Relaxed structures from a DFT study of ZrCp(NMe2)3 adsorbed on hydroxylated monoclinic HfO2(-111), with 2.3 terminal OH, 2.3 bridging OH and 2.3 H2O per nm²

They can include metastable forms and reference structures, such as a clean host or a free molecule. Learned potentials proposed many of the starting structures, and made any amorphous part.

A slab (C11H47Hf36N3O84Zr), relaxed in r2SCAN+rVV10 with the first 54 atoms held:
182
Lattice="11.8704 0 0 -4.9449 11.0328 0 0 0 35" pbc="T T F"
H 5.781 0.335 5.001
H 0.175 4.016 5.002
H 6.436 7.677 5
H 2.74 1.61 5.149
H 3.403 8.965 5.148
O 3.085 2.509 5.249
H 2.27 3.106 5.204
H 9.008 5.277 5.155
H 8.532 6.772 5.204
O 3.746 9.864 5.249
H 2.93 10.46 5.204
O -2.521 6.178 5.25
O 6.57 0.337 5.549
O 7.226 7.679 5.548
O 0.965 4.016 5.55
H 7.351 2.435 5.778
H 1.745 6.111 5.779
H -3.86 9.795 5.774
O 7.866 3.129 6.224
O 2.26 6.805 6.224
O -3.345 10.486 6.223
O 10.631 0.476 6.784
O 5.026 4.154 6.785
O -0.58 7.831 6.784
O 4.208 0.469 6.934
O -1.397 4.146 6.936
O 4.867 7.824 6.936
Hf 9.511 2.274 7.338
Hf 3.906 5.952 7.338
Hf -1.699 9.63 7.337
Hf 3.778 2.548 7.42
Hf -1.828 6.225 7.42
Hf 4.438 9.903 7.42
O 8.237 0.675 7.487
O 2.632 4.353 7.487
O -2.974 8.031 7.483
Hf 6.253 0.118 7.598
O 1.75 1.951 7.561
Hf 0.649 3.796 7.598
O 8.016 5.628 7.565
Hf 6.913 7.473 7.598
O 2.41 9.307 7.561
Hf 0.501 0.396 7.899
Hf 6.766 4.074 7.9
Hf 1.161 7.751 7.899
O 5.815 2.093 8.199
O 0.21 5.771 8.199
O 6.476 9.449 8.198
O -0.583 2.231 8.48
O 5.682 5.909 8.48
O 0.077 9.586 8.479
O 8.479 3.11 8.806
O 2.873 6.789 8.806
O -2.731 10.466 8.805
O 3.737 2.843 9.459
O -1.867 6.526 9.465
O 4.399 10.198 9.46
O 6.618 0.161 9.838
O 1.012 3.839 9.841
O 7.281 7.516 9.842
O 0.206 0.29 10.022
O 6.472 3.97 10.021
O 0.865 7.648 10.022
Hf 5.462 1.993 10.359
Hf -0.149 5.676 10.368
Hf 6.125 9.348 10.362
O 4.207 0.414 10.614
Hf -0.265 2.291 10.617
O -1.399 4.092 10.612
Hf 6.003 5.97 10.617
O 4.868 7.77 10.613
Hf 0.396 9.646 10.617
O 9.645 1.684 10.807
Hf 8.51 3.485 10.81
O 4.039 5.362 10.806
Hf 2.905 7.164 10.809
O -1.564 9.038 10.808
Hf -2.7 10.836 10.812
Hf 8.395 0.1 11.038
Hf 2.787 3.78 11.035
Hf -2.813 7.455 11.051
O 1.771 1.801 11.397
O 8.039 5.481 11.401
O 2.431 9.16 11.398
O 7.231 1.936 11.575
O 1.626 5.617 11.574
O -3.975 9.29 11.579
O 4.521 2.937 11.937
O 5.179 10.293 11.938
O -1.087 6.612 11.957
O -0.254 2.63 12.631
O 6.013 6.303 12.629
O 0.402 9.981 12.631
O 8.83 3.533 12.94
O 3.224 7.215 12.94
O -2.381 10.892 12.949
O 2.432 3.676 13.175
O -3.174 7.35 13.201
O 3.096 11.029 13.186
Hf 1.476 1.698 13.524
Hf 7.747 5.375 13.528
Hf 2.137 9.052 13.529
Hf 7.594 1.963 13.798
Hf 1.986 5.636 13.796
Hf -3.613 9.314 13.817
O 0.241 0.134 13.898
O 5.604 1.416 13.894
O 6.507 3.815 13.894
O 0.001 5.087 13.904
O 0.905 7.486 13.906
O 6.259 8.765 13.871
Hf 4.469 3.226 13.965
Hf -1.128 6.909 14.01
Hf 5.129 10.574 13.973
Hf -1.274 3.498 14.098
Hf 4.991 7.176 14.089
Hf -0.609 10.853 14.099
O 9.632 1.62 14.493
O 4.034 5.297 14.484
O -1.571 8.972 14.49
O 3.222 1.639 14.618
O 9.48 5.289 14.633
O 3.882 8.977 14.639
O 0.392 2.663 15.197
O 6.652 6.354 15.198
O 1.081 10.046 15.159
H 0.911 3.389 15.598
H 7.156 7.099 15.581
H 1.59 10.77 15.57
O 7.252 1.659 15.85
O 1.685 5.239 15.833
O -3.991 8.989 15.838
H 5.963 2.626 16.198
O 5.157 3.232 16.173
H 0.323 6.146 16.186
O -0.498 6.716 16.176
H 6.612 9.932 16.175
O 5.813 10.56 16.164
H 11.14 0.412 16.256
H 5.521 4.126 16.252
H 2.507 5.221 16.331
H 8.055 1.651 16.379
H -3.315 8.891 16.526
H -0.298 7.471 16.779
H 2.552 0.305 16.882
H 4.309 0.576 16.868
H -1.279 9.955 16.949
H 2.086 8.581 17.24
C -1.439 10.988 17.304
H 8.113 6.512 17.594
H 1.268 10.024 17.838
H 1.376 6.364 18.136
H 6.825 8.55 18.114
C 1.562 9.007 18.107
H -2.106 6.367 18.167
C 8.787 6.783 18.42
N 0.397 8.211 18.474
N -3.01 8.224 18.589
N 3.525 0.025 18.753
H 2.418 1.816 18.849
H 4.17 2.028 18.856
C 0.823 6.894 18.922
C 7.554 8.773 18.904
H 2.281 9.065 18.938
H -4.264 9.861 19.005
C 3.359 1.38 19.217
H -0.035 6.268 19.183
H 8.408 6.278 19.325
Zr -1.283 9.115 19.364
H 1.483 6.955 19.801
H 7.149 8.363 19.845
H 3.347 1.414 20.306
H -0.849 6.846 21.531
H 1.071 8.724 21.496
H 4.828 0.088 21.578
C -1.004 7.915 21.565
C -2.258 8.568 21.632
C 0.008 8.904 21.553
C -2.022 9.96 21.645
C -0.62 10.166 21.595
H -3.223 8.085 21.654
H -2.778 10.731 21.672

A slab (C11H47Hf36N3O84Zr), relaxed in r2SCAN+rVV10 with the first 54 atoms held:
182
Lattice="11.8704 0 0 -4.9449 11.0328 0 0 0 35" pbc="T T F"
H 5.781 0.335 5.001
H 0.175 4.016 5.002
H 6.436 7.677 5
H 2.74 1.61 5.149
H 3.403 8.965 5.148
O 3.085 2.509 5.249
H 2.27 3.106 5.204
H 9.008 5.277 5.155
O -2.521 6.178 5.25
H 8.532 6.772 5.204
O 3.746 9.864 5.249
H 2.93 10.46 5.204
O 6.57 0.337 5.549
O 7.226 7.679 5.548
O 0.965 4.016 5.55
H 7.351 2.435 5.778
H 1.745 6.111 5.779
H -3.86 9.795 5.774
O 7.866 3.129 6.224
O 2.26 6.805 6.224
O -3.345 10.486 6.223
O 10.631 0.476 6.784
O 5.026 4.154 6.785
O -0.58 7.831 6.784
O 4.208 0.469 6.934
O -1.397 4.146 6.936
O 4.867 7.824 6.936
Hf 9.511 2.274 7.338
Hf 3.906 5.952 7.338
Hf -1.699 9.63 7.337
Hf 3.778 2.548 7.42
Hf -1.828 6.225 7.42
Hf 4.438 9.903 7.42
O 8.237 0.675 7.487
O 2.632 4.353 7.487
O -2.974 8.031 7.483
Hf 6.253 0.118 7.598
O 1.75 1.951 7.561
Hf 0.649 3.796 7.598
O 8.016 5.628 7.565
Hf 6.913 7.473 7.598
O 2.41 9.307 7.561
Hf 0.501 0.396 7.899
Hf 6.766 4.074 7.9
Hf 1.161 7.751 7.899
O 5.815 2.093 8.199
O 0.21 5.771 8.199
O 6.476 9.449 8.198
O -0.583 2.231 8.48
O 5.682 5.909 8.48
O 0.077 9.586 8.479
O 8.479 3.11 8.806
O 2.873 6.789 8.806
O -2.731 10.466 8.805
O 3.74 2.855 9.461
O -1.862 6.53 9.458
O 4.401 10.208 9.456
O 6.62 0.167 9.838
O 1.014 3.842 9.84
O 7.281 7.514 9.837
O 0.204 0.298 10.024
O 6.471 3.97 10.022
O 0.862 7.645 10.022
Hf 5.461 1.998 10.358
Hf -0.139 5.67 10.357
Hf 6.123 9.349 10.356
O 4.202 0.417 10.588
Hf -0.267 2.302 10.639
O -1.4 4.09 10.586
Hf 6.001 5.97 10.618
O 4.866 7.767 10.597
Hf 0.396 9.648 10.614
O 9.651 1.684 10.834
Hf 8.518 3.489 10.814
O 4.043 5.362 10.816
Hf 2.904 7.16 10.809
O -1.56 9.037 10.826
Hf -2.703 10.847 10.804
Hf 8.393 0.1 11.033
Hf 2.785 3.785 11.044
Hf -2.816 7.454 11.033
O 1.765 1.816 11.391
O 8.038 5.481 11.394
O 2.436 9.158 11.382
O 7.237 1.947 11.577
O 1.627 5.613 11.575
O -3.976 9.295 11.561
O 4.513 2.927 11.943
O -1.104 6.564 11.945
O 5.164 10.264 11.933
O 6.026 6.324 12.631
O 0.43 10.036 12.613
O -0.24 2.701 12.663
O 3.246 7.221 12.941
O -2.368 10.914 12.926
O 8.86 3.563 12.966
O 2.437 3.69 13.202
O -3.172 7.366 13.176
O 3.084 11.023 13.173
Hf 1.485 1.706 13.515
Hf 7.759 5.386 13.519
Hf 2.148 9.06 13.505
O 0.878 7.512 13.724
O 0.231 0.133 13.794
Hf 7.606 1.964 13.783
Hf 2.005 5.665 13.815
Hf -3.615 9.333 13.779
O 5.614 1.419 13.9
O 6.521 3.819 13.884
O 6.277 8.762 13.915
Hf 4.48 3.228 13.972
Hf -1.122 6.927 13.963
Hf 5.131 10.581 13.962
O 0.036 5.106 14.054
Hf 5.001 7.18 14.1
Hf -0.61 10.872 14.076
Hf -1.265 3.51 14.189
O 9.63 1.596 14.436
O -1.574 8.997 14.45
O 4.06 5.284 14.472
O 3.225 1.63 14.636
O -2.382 5.353 14.637
O 3.882 8.982 14.632
O 0.396 2.53 15.183
O 6.663 6.337 15.211
O 1.025 9.985 15.193
H 7.178 7.055 15.619
H 1.545 10.686 15.627
O 7.263 1.641 15.833
O -3.922 9.116 15.84
H 0.841 3.032 15.876
O 1.831 5.886 15.87
O -0.335 7.217 16.114
H -0.089 8.156 16.075
O 5.84 10.624 16.133
H 11.114 0.498 16.24
H 5.974 2.612 16.196
O 5.177 3.228 16.169
H 5.548 4.119 16.249
H 0.552 6.716 16.166
H 6.661 10.034 16.171
H 8.069 1.6 16.355
H 2.639 5.844 16.384
H -3.123 9.133 16.375
H 8.822 3.622 16.509
H -1.05 5.367 16.863
C 9.756 3.421 17.02
C -1.073 4.359 17.238
H -2.562 7.186 17.518
H 8.167 5.838 17.553
H 9.489 1.334 17.805
C 10.072 2.242 17.753
C -0.117 3.756 18.083
C 8.598 6.642 18.159
C -0.563 2.449 18.396
H 0.803 4.215 18.415
H 7.776 7.327 18.415
H 5.811 3.716 18.764
H 6.934 1.498 18.942
H -0.049 1.735 19.023
N -2.631 6.12 19.35
Zr 9.551 4.102 19.49
H 6.592 5.126 19.521
C 6.409 4.055 19.623
H -1.313 7.757 19.592
N 7.662 3.333 19.726
C 7.434 1.907 19.833
H 8.376 1.366 19.969
C -2.061 7.177 20.155
H 5.793 3.904 20.523
H -2.835 7.883 20.489
H 6.801 1.672 20.702
H 0.324 4.836 20.723
H -1.58 6.765 21.044
N -1.416 3.81 21.312
C -0.05 4.224 21.548
H 0.631 3.367 21.668
H 8.906 2.738 22.232
C 9.938 3.036 22.421
H 0.028 4.832 22.462
H 10.535 2.128 22.599
H 9.954 3.619 23.353

A slab (C11H47Hf36N3O84Zr), relaxed in r2SCAN+rVV10 with the first 54 atoms held:
182
Lattice="11.8704 0 0 -4.9449 11.0328 0 0 0 35" pbc="T T F"
H 5.781 0.335 5.001
H 0.175 4.016 5.002
H 6.436 7.677 5
H 2.74 1.61 5.149
H 3.403 8.965 5.148
O 3.085 2.509 5.249
H 2.27 3.106 5.204
H 9.008 5.277 5.155
O -2.521 6.178 5.25
H 8.532 6.772 5.204
O 3.746 9.864 5.249
H 2.93 10.46 5.204
O 6.57 0.337 5.549
O 7.226 7.679 5.548
O 0.965 4.016 5.55
H 7.351 2.435 5.778
H 1.745 6.111 5.779
H -3.86 9.795 5.774
O 7.866 3.129 6.224
O 2.26 6.805 6.224
O -3.345 10.486 6.223
O 10.631 0.476 6.784
O 5.026 4.154 6.785
O -0.58 7.831 6.784
O 4.208 0.469 6.934
O -1.397 4.146 6.936
O 4.867 7.824 6.936
Hf 9.511 2.274 7.338
Hf 3.906 5.952 7.338
Hf -1.699 9.63 7.337
Hf 3.778 2.548 7.42
Hf -1.828 6.225 7.42
Hf 4.438 9.903 7.42
O 8.237 0.675 7.487
O 2.632 4.353 7.487
O -2.974 8.031 7.483
Hf 6.253 0.118 7.598
O 1.75 1.951 7.561
Hf 0.649 3.796 7.598
O 8.016 5.628 7.565
Hf 6.913 7.473 7.598
O 2.41 9.307 7.561
Hf 0.501 0.396 7.899
Hf 6.766 4.074 7.9
Hf 1.161 7.751 7.899
O 5.815 2.093 8.199
O 0.21 5.771 8.199
O 6.476 9.449 8.198
O -0.583 2.231 8.48
O 5.682 5.909 8.48
O 0.077 9.586 8.479
O 8.479 3.11 8.806
O 2.873 6.789 8.806
O -2.731 10.466 8.805
O 3.738 2.847 9.466
O -1.867 6.522 9.459
O 4.397 10.199 9.46
O 6.616 0.162 9.841
O 1.015 3.839 9.842
O 7.278 7.516 9.838
O 0.206 0.292 10.021
O 6.47 3.969 10.022
O 0.865 7.646 10.022
Hf 5.456 1.998 10.372
Hf -0.142 5.669 10.36
Hf 6.121 9.349 10.359
O 4.204 0.414 10.611
Hf -0.264 2.293 10.618
O -1.4 4.091 10.608
Hf 6 5.968 10.618
O 4.867 7.769 10.612
Hf 0.395 9.646 10.617
O 9.645 1.683 10.809
Hf 8.51 3.483 10.809
O 4.039 5.361 10.808
Hf 2.904 7.161 10.811
O -1.566 9.037 10.808
Hf -2.701 10.84 10.809
Hf 8.392 0.101 11.037
Hf -2.816 7.454 11.036
Hf 2.794 3.776 11.053
O 1.77 1.804 11.4
O 8.035 5.481 11.396
O 2.431 9.158 11.396
O 7.232 1.937 11.576
O 1.628 5.612 11.577
O -3.981 9.29 11.573
O -1.089 6.605 11.939
O 5.178 10.288 11.939
O 4.519 2.935 11.962
O -0.254 2.638 12.631
O 6.004 6.298 12.632
O 0.407 9.988 12.629
O 8.828 3.536 12.942
O 3.227 7.219 12.944
O -2.384 10.888 12.935
O 2.431 3.672 13.204
O -3.172 7.352 13.181
O 3.093 11.026 13.182
Hf 1.477 1.697 13.525
Hf 7.743 5.374 13.525
Hf 2.137 9.054 13.526
Hf 7.589 1.956 13.801
Hf 1.987 5.643 13.798
Hf -3.619 9.318 13.792
O 0.237 0.135 13.889
O 5.605 1.407 13.893
O 6.512 3.808 13.929
O -0.001 5.09 13.901
O 0.893 7.495 13.871
O 6.261 8.77 13.893
Hf 4.476 3.228 14.024
Hf -1.139 6.899 13.971
Hf 5.126 10.576 13.971
Hf -1.277 3.498 14.098
Hf 4.994 7.173 14.103
Hf -0.616 10.855 14.094
O 9.64 1.618 14.483
O 4.025 5.3 14.492
O -1.583 8.977 14.488
O 3.204 1.605 14.63
O 9.487 5.303 14.632
O 3.88 8.981 14.637
O 0.383 2.661 15.203
O 6.7 6.378 15.159
O 1.044 10.015 15.197
H 0.892 3.381 15.617
H 7.204 7.115 15.555
H 1.565 10.735 15.605
O 7.294 1.554 15.836
O 1.647 5.38 15.845
O -3.953 8.997 15.847
H 5.93 2.472 16.212
O 5.094 3.011 16.152
H 0.346 6.326 16.201
O -0.454 6.938 16.162
H -0.084 7.83 16.231
H 6.62 9.976 16.202
O 5.819 10.585 16.173
H 11.13 0.445 16.256
H 8.126 1.557 16.319
H 2.45 5.391 16.372
H -3.137 9.001 16.358
H 7.189 4.497 16.632
H 4.691 6.048 16.89
H 5.068 7.785 17.035
H 4.834 3.304 17.082
H 3.422 7.213 17.34
C 4.486 6.955 17.475
H 2.535 3.294 17.686
C 7.538 4.565 17.652
H 7.915 6.746 17.876
H 4.079 1.445 18.266
C 7.911 5.758 18.312
H 7.464 2.457 18.362
H 2.832 4.897 18.396
C 2.967 3.824 18.549
C 7.674 3.495 18.573
N 4.379 3.495 18.722
N 4.806 6.754 18.871
C 4.498 2.081 19.06
H 5.541 1.796 19.201
H 5.175 8.796 19.274
H 2.372 3.542 19.43
Zr 5.756 5.005 19.381
C 8.255 5.428 19.645
C 4.576 7.952 19.648
H 3.521 8.261 19.598
C 8.114 4.026 19.802
H 3.957 1.845 19.988
H 8.57 6.125 20.408
H 8.295 3.465 20.706
H 4.837 7.783 20.693
H 3.586 5.154 20.927
N 5.642 5.088 21.424
C 4.238 5.108 21.807
H 7.543 5.075 22.3
H 3.956 4.213 22.38
H 4.003 5.988 22.424
C 6.493 5.067 22.587
H 6.314 4.175 23.206
H 6.31 5.942 23.227

A slab (C11H47Hf36N3O84Zr), relaxed in r2SCAN+rVV10 with the first 54 atoms held:
182
Lattice="11.8704 0 0 -4.9449 11.0328 0 0 0 35" pbc="T T F"
H 5.781 0.335 5.001
H 0.175 4.016 5.002
H 6.436 7.677 5
H 2.74 1.61 5.149
H 3.403 8.965 5.148
O 3.085 2.509 5.249
H 2.27 3.106 5.204
H 9.008 5.277 5.155
O -2.521 6.178 5.25
H 8.532 6.772 5.204
O 3.746 9.864 5.249
H 2.93 10.46 5.204
O 6.57 0.337 5.549
O 7.226 7.679 5.548
O 0.965 4.016 5.55
H 7.351 2.435 5.778
H 1.745 6.111 5.779
H -3.86 9.795 5.774
O 7.866 3.129 6.224
O 2.26 6.805 6.224
O -3.345 10.486 6.223
O 10.631 0.476 6.784
O 5.026 4.154 6.785
O -0.58 7.831 6.784
O 4.208 0.469 6.934
O -1.397 4.146 6.936
O 4.867 7.824 6.936
Hf 9.511 2.274 7.338
Hf 3.906 5.952 7.338
Hf -1.699 9.63 7.337
Hf 3.778 2.548 7.42
Hf -1.828 6.225 7.42
Hf 4.438 9.903 7.42
O 8.237 0.675 7.487
O 2.632 4.353 7.487
O -2.974 8.031 7.483
Hf 6.253 0.118 7.598
O 1.75 1.951 7.561
Hf 0.649 3.796 7.598
O 8.016 5.628 7.565
Hf 6.913 7.473 7.598
O 2.41 9.307 7.561
Hf 0.501 0.396 7.899
Hf 6.766 4.074 7.9
Hf 1.161 7.751 7.899
O 5.815 2.093 8.199
O 0.21 5.771 8.199
O 6.476 9.449 8.198
O -0.583 2.231 8.48
O 5.682 5.909 8.48
O 0.077 9.586 8.479
O 8.479 3.11 8.806
O 2.873 6.789 8.806
O -2.731 10.466 8.805
O 3.737 2.845 9.46
O -1.868 6.522 9.459
O 4.398 10.201 9.459
O 6.618 0.161 9.84
O 1.012 3.84 9.84
O 7.278 7.515 9.839
O 0.204 0.295 10.023
O 6.471 3.969 10.021
O 0.864 7.645 10.021
Hf 5.462 1.994 10.36
Hf -0.143 5.67 10.357
Hf 6.121 9.35 10.36
O 4.206 0.415 10.61
Hf -0.268 2.296 10.634
O -1.399 4.09 10.607
Hf 5.999 5.968 10.616
O 4.866 7.767 10.607
Hf 0.395 9.646 10.616
O 9.647 1.68 10.817
Hf 8.514 3.482 10.813
O 4.038 5.361 10.807
Hf 2.903 7.161 10.809
O -1.566 9.038 10.808
Hf -2.703 10.842 10.808
Hf 8.394 0.097 11.038
Hf 2.787 3.78 11.038
Hf -2.819 7.459 11.035
O 1.767 1.808 11.397
O 8.036 5.478 11.396
O 2.432 9.156 11.394
O 7.236 1.938 11.574
O 1.624 5.613 11.577
O -3.98 9.296 11.568
O 4.519 2.94 11.937
O -1.089 6.602 11.938
O 5.174 10.276 11.941
O 6.013 6.309 12.632
O 0.407 9.982 12.626
O -0.261 2.647 12.656
O 3.232 7.211 12.941
O -2.378 10.893 12.938
O 8.842 3.541 12.959
O 2.437 3.676 13.189
O -3.179 7.364 13.173
O 3.09 11.021 13.18
Hf 1.478 1.696 13.522
Hf 7.747 5.376 13.515
Hf 2.14 9.053 13.523
Hf 7.597 1.953 13.795
Hf 1.991 5.639 13.801
Hf -3.618 9.322 13.799
O 0.233 0.133 13.864
O 5.601 1.408 13.859
O 6.514 3.811 13.9
O 0.899 7.49 13.851
O 6.269 8.76 13.911
Hf 4.474 3.216 13.971
O 0.006 5.086 13.952
Hf -1.133 6.911 13.96
Hf 5.128 10.575 13.977
Hf 4.991 7.172 14.099
Hf -0.61 10.854 14.089
Hf -1.281 3.494 14.162
O 9.633 1.602 14.479
O 4.037 5.292 14.49
O -1.577 8.975 14.484
O 3.228 1.621 14.633
O -2.386 5.343 14.603
O 3.879 8.97 14.634
O 0.446 2.63 15.182
O 6.664 6.34 15.207
O 1.045 10.016 15.19
H 0.96 3.317 15.635
H 7.17 7.074 15.602
H 1.562 10.74 15.6
O 7.219 1.556 15.81
O 1.689 5.449 15.866
O -3.94 9.065 15.854
H 5.962 2.541 16.167
O 5.178 3.183 16.164
H 5.578 4.06 16.249
H 0.428 6.406 16.17
O -0.42 6.96 16.156
H -0.121 7.877 16.242
H 6.625 10.013 16.206
O 5.787 10.571 16.168
H 11.006 0.452 16.33
H 7.985 1.621 16.392
H 2.498 5.463 16.387
H -3.136 9.073 16.382
H -0.961 4.565 16.622
H 8.28 4.928 16.863
C -1.643 3.881 17.113
C 8.839 4.116 17.304
H -0.292 2.31 17.933
C 10.585 2.73 17.861
H 7.91 7.266 17.987
C 8.346 3.114 18.162
H 0.623 5.249 18.2
H -1.688 8.171 18.31
C 9.424 2.252 18.5
H 7.323 3 18.492
H 1.693 4.051 18.948
C 7.986 6.853 19.005
H 9.357 1.372 19.123
C 1.06 4.932 19.149
H 7.35 5.962 19.052
C -1.678 7.714 19.313
N -2.518 6.539 19.365
H 1.726 5.741 19.486
Zr -1.949 4.582 19.603
H -0.645 7.458 19.555
H 7.552 7.595 19.692
H -2.017 8.479 20.027
N 0.035 4.656 20.132
H 1.231 3.356 21.303
N 8.971 4.04 21.342
H 9.926 2.163 21.365
C 0.611 4.261 21.4
H 7.876 5.796 21.665
H 8.205 2.109 21.797
H 1.259 5.052 21.804
C 9.128 2.705 21.881
H 6.982 4.302 22.026
H -0.173 4.064 22.133
C 7.969 4.788 22.07
H 9.4 2.739 22.946
H 8.237 4.876 23.134
